Relaxed structures from a DFT study of a neutral P atom on Si's site in Cl-covered Si(001)-2×1

They can include metastable forms and reference structures, such as a clean host or a free molecule. Learned potentials proposed many of the starting structures, and made any amorphous part.

A slab (Cl16H32PSi223, net moment 1 μB), relaxed in r2SCAN+rVV10 with the first 64 atoms held:
272
Lattice="15.3748 0 0 0 15.3748 0 0 0 32.5" pbc="T T F"
H 1.133 1.922 6
H 2.711 1.922 6
H 4.977 1.922 6
H 6.554 1.922 6
H 8.82 1.922 6
H 10.398 1.922 6
H 12.664 1.922 6
H 14.242 1.922 6
H 1.133 5.766 6
H 2.711 5.766 6
H 4.977 5.766 6
H 6.554 5.766 6
H 8.82 5.766 6
H 10.398 5.766 6
H 12.664 5.766 6
H 14.242 5.766 6
H 1.133 9.609 6
H 2.711 9.609 6
H 4.977 9.609 6
H 6.554 9.609 6
H 8.82 9.609 6
H 10.398 9.609 6
H 12.664 9.609 6
H 14.242 9.609 6
H 1.133 13.453 6
H 2.711 13.453 6
H 4.977 13.453 6
H 6.554 13.453 6
H 8.82 13.453 6
H 10.398 13.453 6
H 12.664 13.453 6
H 14.242 13.453 6
Si 0 1.922 6.968
Si 3.844 1.922 6.968
Si 7.687 1.922 6.968
Si 11.531 1.922 6.968
Si 0 5.766 6.968
Si 3.844 5.766 6.968
Si 7.687 5.766 6.968
Si 11.531 5.766 6.968
Si 0 9.609 6.968
Si 3.844 9.609 6.968
Si 7.687 9.609 6.968
Si 11.531 9.609 6.968
Si 0 13.453 6.968
Si 3.844 13.453 6.968
Si 7.687 13.453 6.968
Si 11.531 13.453 6.968
Si 0 0 8.327
Si 3.844 0 8.327
Si 7.687 0 8.327
Si 11.531 0 8.327
Si 0 3.844 8.327
Si 3.844 3.844 8.327
Si 7.687 3.844 8.327
Si 11.531 3.844 8.327
Si 0 7.687 8.327
Si 3.844 7.687 8.327
Si 7.687 7.687 8.327
Si 11.531 7.687 8.327
Si 0 11.531 8.327
Si 3.844 11.531 8.327
Si 7.687 11.531 8.327
Si 11.531 11.531 8.327
Si 1.922 -0.001 9.682
Si 5.766 0 9.687
Si 9.609 0 9.681
Si 13.453 0 9.687
Si 1.922 3.844 9.682
Si 5.766 3.844 9.687
Si 9.609 3.844 9.681
Si 13.453 3.843 9.687
Si 1.922 7.688 9.682
Si 5.766 7.688 9.686
Si 9.609 7.687 9.681
Si 13.453 7.688 9.687
Si 1.922 11.532 9.682
Si 5.766 11.531 9.687
Si 9.609 11.532 9.682
Si 13.453 11.531 9.687
Si 1.922 1.921 11.038
Si 5.766 1.922 11.047
Si 9.609 1.922 11.037
Si 13.453 1.922 11.047
Si 1.922 5.765 11.038
Si 5.766 5.766 11.047
Si 9.609 5.766 11.037
Si 13.453 5.765 11.047
Si 1.922 9.61 11.038
Si 5.766 9.609 11.047
Si 9.609 9.609 11.037
Si 13.453 9.609 11.047
Si 1.922 13.453 11.041
Si 5.766 13.453 11.048
Si 9.609 13.453 11.039
Si 13.452 13.453 11.048
Si 0.006 1.921 12.401
Si 3.838 1.921 12.401
Si 7.694 1.922 12.401
Si 11.525 1.922 12.401
Si 0.005 5.765 12.401
Si 3.838 5.766 12.401
Si 7.693 5.766 12.4
Si 11.525 5.766 12.4
Si 0.005 9.61 12.401
Si 3.838 9.61 12.401
Si 7.694 9.609 12.401
Si 11.524 9.61 12.401
Si 0.003 13.452 12.404
Si 3.84 13.453 12.404
Si 7.693 13.453 12.403
Si 11.525 13.453 12.403
Si 0.007 0.001 13.762
Si 3.838 0.002 13.762
Si 7.698 0.001 13.761
Si 11.521 0.001 13.761
Si 0.009 3.842 13.759
Si 3.835 3.843 13.759
Si 7.697 3.844 13.759
Si 11.522 3.844 13.759
Si 0.009 7.688 13.759
Si 3.835 7.689 13.759
Si 7.697 7.687 13.759
Si 11.522 7.687 13.759
Si 0.006 11.529 13.762
Si 3.837 11.53 13.762
Si 7.697 11.53 13.761
Si 11.521 11.531 13.761
Si 1.922 0 15.136
Si 5.77 0.003 15.104
Si 9.609 0 15.14
Si 13.451 0.002 15.103
Si 1.922 3.843 15.136
Si 5.766 3.843 15.097
Si 9.61 3.843 15.137
Si 13.452 3.842 15.098
Si 1.922 7.688 15.136
Si 5.767 7.689 15.098
Si 9.609 7.688 15.137
Si 13.453 7.688 15.098
Si 1.922 11.532 15.135
Si 5.768 11.529 15.103
Si 9.609 11.531 15.14
Si 13.449 11.528 15.104
Si 5.763 5.766 16.446
Si 13.456 5.765 16.446
Si 1.922 1.92 16.502
Si 5.771 1.927 16.457
Si 9.61 1.923 16.507
Si 13.449 1.926 16.456
Si 1.922 5.765 16.501
Si 9.609 5.766 16.503
Si 1.922 9.611 16.502
Si 5.77 9.606 16.456
Si 9.609 9.608 16.507
Si 13.448 9.604 16.457
Si 1.922 13.453 16.502
Si 5.766 13.453 16.45
Si 9.609 13.453 16.508
Si 13.452 13.453 16.45
Si 3.872 1.92 17.833
Si 7.668 1.924 17.847
Si 11.551 1.924 17.846
Si 15.348 1.918 17.833
Si 3.873 5.766 17.832
Si 7.654 5.766 17.83
Si 11.565 5.765 17.83
Si 15.346 5.765 17.832
Si 3.871 9.613 17.833
Si 7.667 9.607 17.846
Si 11.55 9.607 17.847
Si 15.347 9.611 17.833
Si 3.873 13.453 17.832
Si 7.657 13.453 17.837
Si 11.562 13.453 17.837
Si 15.345 13.453 17.832
Si 11.574 -0.001 19.198
Si 3.883 3.843 19.188
Si 15.337 3.842 19.187
Si 7.641 3.856 19.2
Si 11.582 3.856 19.198
Si 3.881 7.689 19.187
Si 7.636 7.675 19.198
Si 11.578 7.675 19.2
Si 15.336 7.688 19.188
Si 3.887 11.534 19.192
Si 7.644 11.532 19.198
Si 11.576 11.533 19.198
Si 15.332 11.533 19.192
Si 3.886 15.373 19.192
Si 7.643 15.373 19.198
Si 15.332 15.372 19.192
Si 1.921 -0.001 20.458
Si 1.923 3.843 20.461
Si 9.614 3.832 20.463
Si 1.921 7.688 20.461
Si 9.605 7.699 20.462
Si 1.923 11.532 20.458
Si 9.611 11.534 20.46
Si 9.608 15.372 20.46
Si 5.757 3.837 20.632
Si 13.461 3.838 20.632
Si 5.758 7.693 20.632
Si 13.462 7.694 20.632
Si 5.762 11.537 20.638
Si 13.456 11.537 20.639
Si 5.763 15.369 20.639
Si 13.457 15.368 20.638
P 9.61 5.765 21.741
Si 1.922 1.92 21.784
Si 9.61 1.919 21.786
Si 1.922 5.765 21.788
Si 1.922 9.611 21.784
Si 9.609 9.613 21.786
Si 1.922 13.453 21.787
Si 9.609 13.453 21.792
Si 5.759 1.917 22.026
Si 13.461 1.917 22.025
Si 5.771 5.766 22
Si 13.448 5.765 22
Si 5.759 9.614 22.025
Si 13.46 9.614 22.026
Si 5.765 13.453 22.036
Si 13.454 13.452 22.036
Si 7.816 5.768 23.216
Si 11.403 5.763 23.216
Si 0.098 1.919 23.274
Si 3.746 1.919 23.274
Si 7.779 1.904 23.257
Si 11.441 1.904 23.257
Si 0.084 5.766 23.279
Si 3.76 5.764 23.279
Si 0.098 9.611 23.274
Si 3.746 9.612 23.274
Si 7.778 9.627 23.257
Si 11.44 9.627 23.256
Si 0.097 13.453 23.276
Si 3.747 13.452 23.276
Si 7.783 13.455 23.277
Si 11.436 13.451 23.276
Si 8.415 3.827 24.422
Si 10.808 3.825 24.425
Si 8.411 7.706 24.425
Si 10.805 7.704 24.422
Si 0.714 -0.001 24.49
Si 3.13 -0.001 24.49
Si 8.405 -0.002 24.48
Si 0.713 3.843 24.486
Si 3.132 3.843 24.486
Si 0.713 7.688 24.486
Si 3.132 7.688 24.486
Si 0.715 11.532 24.49
Si 3.131 11.532 24.49
Si 8.403 11.534 24.48
Si 10.815 11.533 24.48
Si 10.816 15.372 24.48
Cl 7.667 3.925 26.337
Cl 11.558 3.92 26.339
Cl 7.662 7.609 26.34
Cl 11.553 7.606 26.337
Cl 0.005 0.001 26.423
Cl 3.837 0 26.423
Cl 7.692 0.022 26.413
Cl 11.526 0.019 26.413
Cl 0.018 3.841 26.424
Cl 3.83 3.839 26.423
Cl 0.015 7.691 26.424
Cl 3.828 7.69 26.423
Cl 0.009 11.531 26.424
Cl 3.839 11.53 26.423
Cl 7.694 11.512 26.414
Cl 11.529 11.508 26.412

A slab (Cl16H32PSi223), relaxed in r2SCAN+rVV10 with the first 64 atoms held:
272
Lattice="15.3748 0 0 0 15.3748 0 0 0 32.5" pbc="T T F"
H 1.133 1.922 6
H 2.711 1.922 6
H 4.977 1.922 6
H 6.554 1.922 6
H 8.82 1.922 6
H 10.398 1.922 6
H 12.664 1.922 6
H 14.242 1.922 6
H 1.133 5.766 6
H 2.711 5.766 6
H 4.977 5.766 6
H 6.554 5.766 6
H 8.82 5.766 6
H 10.398 5.766 6
H 12.664 5.766 6
H 14.242 5.766 6
H 1.133 9.609 6
H 2.711 9.609 6
H 4.977 9.609 6
H 6.554 9.609 6
H 8.82 9.609 6
H 10.398 9.609 6
H 12.664 9.609 6
H 14.242 9.609 6
H 1.133 13.453 6
H 2.711 13.453 6
H 4.977 13.453 6
H 6.554 13.453 6
H 8.82 13.453 6
H 10.398 13.453 6
H 12.664 13.453 6
H 14.242 13.453 6
Si 0 1.922 6.968
Si 3.844 1.922 6.968
Si 7.687 1.922 6.968
Si 11.531 1.922 6.968
Si 0 5.766 6.968
Si 3.844 5.766 6.968
Si 7.687 5.766 6.968
Si 11.531 5.766 6.968
Si 0 9.609 6.968
Si 3.844 9.609 6.968
Si 7.687 9.609 6.968
Si 11.531 9.609 6.968
Si 0 13.453 6.968
Si 3.844 13.453 6.968
Si 7.687 13.453 6.968
Si 11.531 13.453 6.968
Si 0 0 8.327
Si 3.844 0 8.327
Si 7.687 0 8.327
Si 11.531 0 8.327
Si 0 3.844 8.327
Si 3.844 3.844 8.327
Si 7.687 3.844 8.327
Si 11.531 3.844 8.327
Si 0 7.687 8.327
Si 3.844 7.687 8.327
Si 7.687 7.687 8.327
Si 11.531 7.687 8.327
Si 0 11.531 8.327
Si 3.844 11.531 8.327
Si 7.687 11.531 8.327
Si 11.531 11.531 8.327
Si 1.921 0 9.681
Si 5.766 0 9.686
Si 9.61 0 9.681
Si 13.453 0 9.688
Si 1.922 3.844 9.681
Si 5.766 3.843 9.686
Si 9.609 3.843 9.681
Si 13.453 3.844 9.687
Si 1.922 7.688 9.681
Si 5.766 7.687 9.686
Si 9.609 7.687 9.681
Si 13.453 7.687 9.687
Si 1.922 11.531 9.681
Si 5.766 11.532 9.686
Si 9.609 11.531 9.681
Si 13.453 11.531 9.687
Si 1.921 1.922 11.037
Si 5.766 1.922 11.048
Si 9.61 1.922 11.037
Si 13.454 1.923 11.05
Si 1.921 5.766 11.037
Si 5.766 5.765 11.047
Si 9.61 5.765 11.037
Si 13.453 5.766 11.049
Si 1.921 9.609 11.037
Si 5.765 9.61 11.047
Si 9.61 9.609 11.037
Si 13.453 9.609 11.049
Si 1.921 13.453 11.037
Si 5.765 13.453 11.048
Si 9.61 13.453 11.038
Si 13.452 13.451 11.05
Si 0.007 1.924 12.405
Si 3.837 1.922 12.4
Si 7.695 1.922 12.401
Si 11.525 1.923 12.404
Si 0.007 5.766 12.403
Si 3.838 5.765 12.4
Si 7.694 5.765 12.4
Si 11.525 5.765 12.403
Si 0.006 9.609 12.403
Si 3.837 9.61 12.4
Si 7.694 9.61 12.4
Si 11.524 9.609 12.403
Si 0.006 13.451 12.404
Si 3.836 13.453 12.401
Si 7.694 13.453 12.401
Si 11.524 13.45 12.405
Si 0.009 0 13.759
Si 3.833 0 13.758
Si 7.698 0 13.758
Si 11.522 0 13.759
Si 0.012 3.847 13.765
Si 3.833 3.844 13.758
Si 7.699 3.844 13.758
Si 11.52 3.846 13.763
Si 0.01 7.688 13.761
Si 3.833 7.688 13.757
Si 7.698 7.687 13.757
Si 11.521 7.687 13.761
Si 0.011 11.529 13.763
Si 3.832 11.531 13.758
Si 7.698 11.531 13.758
Si 11.519 11.528 13.765
Si 1.921 0.001 15.137
Si 5.765 0 15.094
Si 9.61 0 15.137
Si 13.453 0 15.098
Si 1.927 3.847 15.145
Si 5.766 3.839 15.092
Si 9.606 3.846 15.144
Si 13.453 3.844 15.1
Si 1.924 7.688 15.14
Si 5.766 7.687 15.093
Si 9.607 7.687 15.14
Si 13.453 7.687 15.1
Si 1.925 11.529 15.144
Si 5.765 11.536 15.092
Si 9.604 11.528 15.145
Si 13.453 11.531 15.1
Si 5.766 1.921 16.447
Si 5.766 5.763 16.44
Si 5.765 9.612 16.44
Si 5.765 13.454 16.447
Si 1.92 1.921 16.508
Si 9.612 1.92 16.507
Si 13.453 1.921 16.45
Si 1.925 5.775 16.518
Si 9.609 5.773 16.516
Si 13.453 5.766 16.451
Si 1.922 9.602 16.516
Si 9.607 9.6 16.517
Si 13.453 9.609 16.451
Si 1.919 13.455 16.507
Si 9.611 13.454 16.508
Si 13.453 13.453 16.45
Si 3.874 1.919 17.832
Si 7.658 1.916 17.831
Si 11.564 1.921 17.839
Si 15.343 1.92 17.839
Si 3.89 5.758 17.841
Si 7.643 5.753 17.838
Si 11.563 5.764 17.841
Si 15.344 5.763 17.841
Si 3.888 9.622 17.838
Si 7.641 9.617 17.841
Si 11.562 9.611 17.841
Si 15.343 9.611 17.841
Si 3.873 13.459 17.831
Si 7.657 13.456 17.832
Si 11.563 13.455 17.839
Si 15.342 13.454 17.839
Si 3.886 0.002 19.195
Si 11.58 0.001 19.201
Si 15.326 -0.001 19.2
Si 3.884 3.838 19.194
Si 7.649 3.834 19.193
Si 11.58 3.842 19.198
Si 15.327 3.841 19.198
Si 3.89 7.692 19.188
Si 7.641 7.683 19.188
Si 11.571 7.688 19.193
Si 15.335 7.687 19.193
Si 3.882 11.541 19.193
Si 7.647 11.538 19.194
Si 11.579 11.534 19.198
Si 15.326 11.533 19.198
Si 7.645 15.373 19.194
Si 1.921 0.001 20.461
Si 9.61 -0.001 20.461
Si 1.919 3.841 20.463
Si 9.613 3.839 20.463
Si 1.928 7.69 20.473
Si 9.603 7.685 20.473
Si 1.918 11.536 20.463
Si 9.612 11.534 20.462
Si 5.766 0 20.637
Si 5.767 3.848 20.627
P 5.766 7.688 20.63
Si 5.764 11.527 20.627
Si 13.453 0 20.657
Si 13.454 3.842 20.653
Si 13.453 7.687 20.653
Si 13.452 11.533 20.653
Si 1.922 1.92 21.792
Si 9.611 1.918 21.792
Si 1.914 5.764 21.787
Si 9.619 5.761 21.789
Si 1.912 9.614 21.789
Si 9.617 9.611 21.787
Si 1.921 13.457 21.793
Si 9.609 13.455 21.792
Si 5.767 1.928 22.039
Si 5.768 5.775 22.026
Si 13.454 5.764 22.044
Si 5.763 9.6 22.026
Si 13.452 9.611 22.044
Si 5.764 13.447 22.039
Si 13.454 1.923 22.05
Si 13.453 13.451 22.05
Si 0.102 1.925 23.287
Si 3.751 1.918 23.275
Si 7.782 1.919 23.277
Si 11.431 1.92 23.287
Si 0.097 5.769 23.285
Si 3.743 5.784 23.264
Si 7.792 5.783 23.266
Si 11.437 5.765 23.286
Si 0.095 9.61 23.287
Si 3.74 9.592 23.266
Si 7.788 9.591 23.264
Si 11.434 9.606 23.285
Si 11.429 13.45 23.287
Si 0.101 13.455 23.288
Si 3.749 13.456 23.277
Si 7.78 13.457 23.275
Si 0.718 0.002 24.502
Si 3.134 0 24.499
Si 8.397 0 24.499
Si 3.151 3.847 24.479
Si 8.385 3.846 24.482
Si 10.805 3.845 24.496
Si 0.73 3.85 24.495
Si 0.712 7.69 24.502
Si 3.126 7.687 24.501
Si 8.406 7.688 24.501
Si 10.82 7.685 24.502
Si 0.726 11.53 24.497
Si 3.147 11.529 24.482
Si 8.381 11.528 24.479
Si 10.802 11.525 24.495
Si 10.814 15.372 24.502
Cl 0.013 0.004 26.437
Cl 3.847 -0.001 26.431
Cl 7.685 0.001 26.431
Cl 11.498 3.847 26.436
Cl 0.041 3.856 26.436
Cl 3.864 3.865 26.41
Cl 7.672 3.866 26.413
Cl 0.006 7.69 26.436
Cl 3.852 7.686 26.425
Cl 7.682 7.689 26.426
Cl 11.526 7.685 26.437
Cl 0.035 11.528 26.437
Cl 3.86 11.509 26.413
Cl 7.668 11.51 26.41
Cl 11.492 11.519 26.436
Cl 11.519 15.37 26.437

A slab (Cl16H32PSi223), relaxed in r2SCAN+rVV10 with the first 64 atoms held:
272
Lattice="15.3748 0 0 0 15.3748 0 0 0 32.5" pbc="T T F"
H 1.133 1.922 6
H 2.711 1.922 6
H 4.977 1.922 6
H 6.554 1.922 6
H 8.82 1.922 6
H 10.398 1.922 6
H 12.664 1.922 6
H 14.242 1.922 6
H 1.133 5.766 6
H 2.711 5.766 6
H 4.977 5.766 6
H 6.554 5.766 6
H 8.82 5.766 6
H 10.398 5.766 6
H 12.664 5.766 6
H 14.242 5.766 6
H 1.133 9.609 6
H 2.711 9.609 6
H 4.977 9.609 6
H 6.554 9.609 6
H 8.82 9.609 6
H 10.398 9.609 6
H 12.664 9.609 6
H 14.242 9.609 6
H 1.133 13.453 6
H 2.711 13.453 6
H 4.977 13.453 6
H 6.554 13.453 6
H 8.82 13.453 6
H 10.398 13.453 6
H 12.664 13.453 6
H 14.242 13.453 6
Si 0 1.922 6.968
Si 3.844 1.922 6.968
Si 7.687 1.922 6.968
Si 11.531 1.922 6.968
Si 0 5.766 6.968
Si 3.844 5.766 6.968
Si 7.687 5.766 6.968
Si 11.531 5.766 6.968
Si 0 9.609 6.968
Si 3.844 9.609 6.968
Si 7.687 9.609 6.968
Si 11.531 9.609 6.968
Si 0 13.453 6.968
Si 3.844 13.453 6.968
Si 7.687 13.453 6.968
Si 11.531 13.453 6.968
Si 0 0 8.327
Si 3.844 0 8.327
Si 7.687 0 8.327
Si 11.531 0 8.327
Si 0 3.844 8.327
Si 3.844 3.844 8.327
Si 7.687 3.844 8.327
Si 11.531 3.844 8.327
Si 0 7.687 8.327
Si 3.844 7.687 8.327
Si 7.687 7.687 8.327
Si 11.531 7.687 8.327
Si 0 11.531 8.327
Si 3.844 11.531 8.327
Si 7.687 11.531 8.327
Si 11.531 11.531 8.327
Si 1.922 0 9.684
Si 5.765 0 9.686
Si 9.609 0 9.681
Si 13.453 0 9.686
Si 1.922 3.844 9.682
Si 5.765 3.844 9.686
Si 9.609 3.843 9.681
Si 13.453 3.843 9.686
Si 1.922 7.687 9.682
Si 5.766 7.688 9.686
Si 9.609 7.687 9.681
Si 13.453 7.687 9.686
Si 1.922 11.531 9.682
Si 5.765 11.531 9.686
Si 9.609 11.532 9.681
Si 13.453 11.531 9.686
Si 1.922 1.924 11.041
Si 5.765 1.922 11.047
Si 9.609 1.922 11.038
Si 13.454 1.922 11.047
Si 1.922 5.766 11.039
Si 5.765 5.766 11.047
Si 9.609 5.766 11.037
Si 13.454 5.765 11.047
Si 1.922 9.609 11.039
Si 5.765 9.609 11.047
Si 9.609 9.609 11.037
Si 13.453 9.609 11.047
Si 1.921 13.451 11.041
Si 5.765 13.453 11.047
Si 9.609 13.453 11.038
Si 13.454 13.452 11.047
Si 0.005 1.924 12.404
Si 3.839 1.925 12.405
Si 7.693 1.922 12.401
Si 11.526 1.921 12.4
Si 0.005 5.765 12.402
Si 3.838 5.766 12.402
Si 7.694 5.765 12.4
Si 11.525 5.765 12.4
Si 0.005 9.609 12.402
Si 3.839 9.609 12.402
Si 7.693 9.61 12.4
Si 11.525 9.61 12.4
Si 0.004 13.45 12.405
Si 3.839 13.451 12.405
Si 7.692 13.454 12.4
Si 11.526 13.453 12.401
Si 0.01 0 13.759
Si 3.834 0 13.759
Si 7.697 0 13.758
Si 11.522 0 13.758
Si 0.007 3.847 13.764
Si 3.838 3.848 13.765
Si 7.696 3.844 13.758
Si 11.523 3.843 13.757
Si 0.009 7.687 13.76
Si 3.834 7.688 13.76
Si 7.697 7.688 13.756
Si 11.522 7.687 13.756
Si 0.006 11.527 13.765
Si 3.837 11.528 13.764
Si 7.695 11.531 13.757
Si 11.522 11.531 13.758
Si 1.922 0 15.138
Si 5.765 0 15.097
Si 9.609 0 15.135
Si 13.453 0 15.097
Si 1.922 3.844 15.139
Si 5.772 3.848 15.105
Si 9.61 3.838 15.133
Si 13.448 3.847 15.105
Si 1.922 7.687 15.139
Si 5.768 7.688 15.099
Si 9.609 7.687 15.133
Si 13.451 7.687 15.099
Si 1.922 11.531 15.139
Si 5.77 11.528 15.105
Si 9.609 11.537 15.133
Si 13.447 11.527 15.105
Si 5.764 1.921 16.45
Si 13.454 1.92 16.45
Si 5.764 13.455 16.45
Si 13.454 13.453 16.45
Si 1.922 1.922 16.506
Si 9.61 1.921 16.506
Si 1.923 5.766 16.506
Si 5.769 5.776 16.46
Si 9.61 5.762 16.496
Si 13.451 5.774 16.459
Si 1.921 9.609 16.506
Si 5.767 9.601 16.459
Si 9.609 9.613 16.496
Si 13.449 9.599 16.46
Si 1.922 13.453 16.506
Si 9.609 13.454 16.506
Si 3.873 1.922 17.836
Si 7.657 1.916 17.833
Si 11.562 1.917 17.833
Si 15.346 1.92 17.837
Si 3.874 5.765 17.84
Si 7.675 5.756 17.842
Si 11.546 5.757 17.841
Si 15.346 5.763 17.839
Si 3.872 9.612 17.839
Si 7.672 9.618 17.841
Si 11.544 9.619 17.842
Si 15.345 9.61 17.84
Si 3.873 13.455 17.837
Si 7.656 13.458 17.833
Si 11.562 13.459 17.834
Si 15.345 13.453 17.836
Si 3.886 0.001 19.195
Si 7.64 0 19.197
Si 11.578 0 19.197
Si 15.332 -0.001 19.195
Si 3.886 3.843 19.196
Si 7.637 3.834 19.193
Si 11.583 3.837 19.193
Si 15.334 3.84 19.196
Si 3.893 7.689 19.191
Si 7.651 7.688 19.195
Si 11.567 7.687 19.195
Si 15.326 7.686 19.191
Si 3.885 11.535 19.196
Si 7.635 11.538 19.193
Si 11.582 11.541 19.193
Si 15.332 11.532 19.196
Si 9.61 3.849 20.442
Si 9.608 11.526 20.442
Si 1.922 0 20.464
Si 9.609 0 20.457
Si 1.923 3.842 20.467
Si 1.922 7.687 20.471
P 9.609 7.687 20.454
Si 1.921 11.533 20.467
Si 5.762 0 20.643
Si 13.457 0 20.643
Si 5.762 3.84 20.644
Si 13.458 3.84 20.645
Si 5.761 11.534 20.645
Si 13.457 11.534 20.644
Si 5.77 7.689 20.657
Si 13.449 7.686 20.657
Si 1.923 1.921 21.794
Si 9.61 1.933 21.792
Si 1.922 5.763 21.795
Si 9.611 5.776 21.771
Si 1.922 9.612 21.795
Si 9.608 9.599 21.771
Si 9.608 13.442 21.792
Si 1.921 13.454 21.794
Si 5.761 1.919 22.038
Si 13.459 1.919 22.038
Si 5.755 5.764 22.036
Si 13.465 5.763 22.037
Si 5.754 9.612 22.037
Si 13.464 9.611 22.035
Si 5.76 13.456 22.038
Si 13.458 13.456 22.038
Si 0.098 1.922 23.284
Si 3.747 1.92 23.284
Si 7.78 1.922 23.274
Si 11.44 1.918 23.272
Si 0.1 5.766 23.289
Si 3.745 5.764 23.289
Si 7.78 5.787 23.253
Si 11.44 5.782 23.257
Si 0.099 9.61 23.289
Si 3.744 9.609 23.289
Si 7.779 9.593 23.257
Si 11.439 9.588 23.253
Si 0.097 13.455 23.284
Si 3.746 13.453 23.284
Si 7.779 13.456 23.273
Si 11.439 13.453 23.273
Si 0.714 0.001 24.5
Si 3.131 -0.001 24.5
Si 8.402 0.002 24.49
Si 0.715 3.842 24.501
Si 3.131 3.84 24.501
Si 10.813 3.849 24.459
Si 8.406 3.853 24.458
Si 0.714 7.688 24.503
Si 3.131 7.687 24.504
Si 8.403 7.689 24.493
Si 10.817 7.686 24.493
Si 0.713 11.535 24.501
Si 3.129 11.533 24.501
Si 8.406 11.526 24.459
Si 10.813 11.522 24.458
Si 10.817 15.373 24.49
Cl 0.006 0.002 26.434
Cl 7.695 0.002 26.424
Cl 0.007 3.844 26.435
Cl 3.839 3.84 26.435
Cl 7.687 3.908 26.388
Cl 11.531 3.895 26.39
Cl 0.006 7.688 26.437
Cl 3.839 7.687 26.437
Cl 7.686 7.689 26.42
Cl 11.535 7.686 26.42
Cl 0.006 11.535 26.435
Cl 3.837 11.53 26.435
Cl 7.689 11.479 26.39
Cl 11.534 11.467 26.387
Cl 3.839 15.373 26.434
Cl 11.525 15.373 26.424
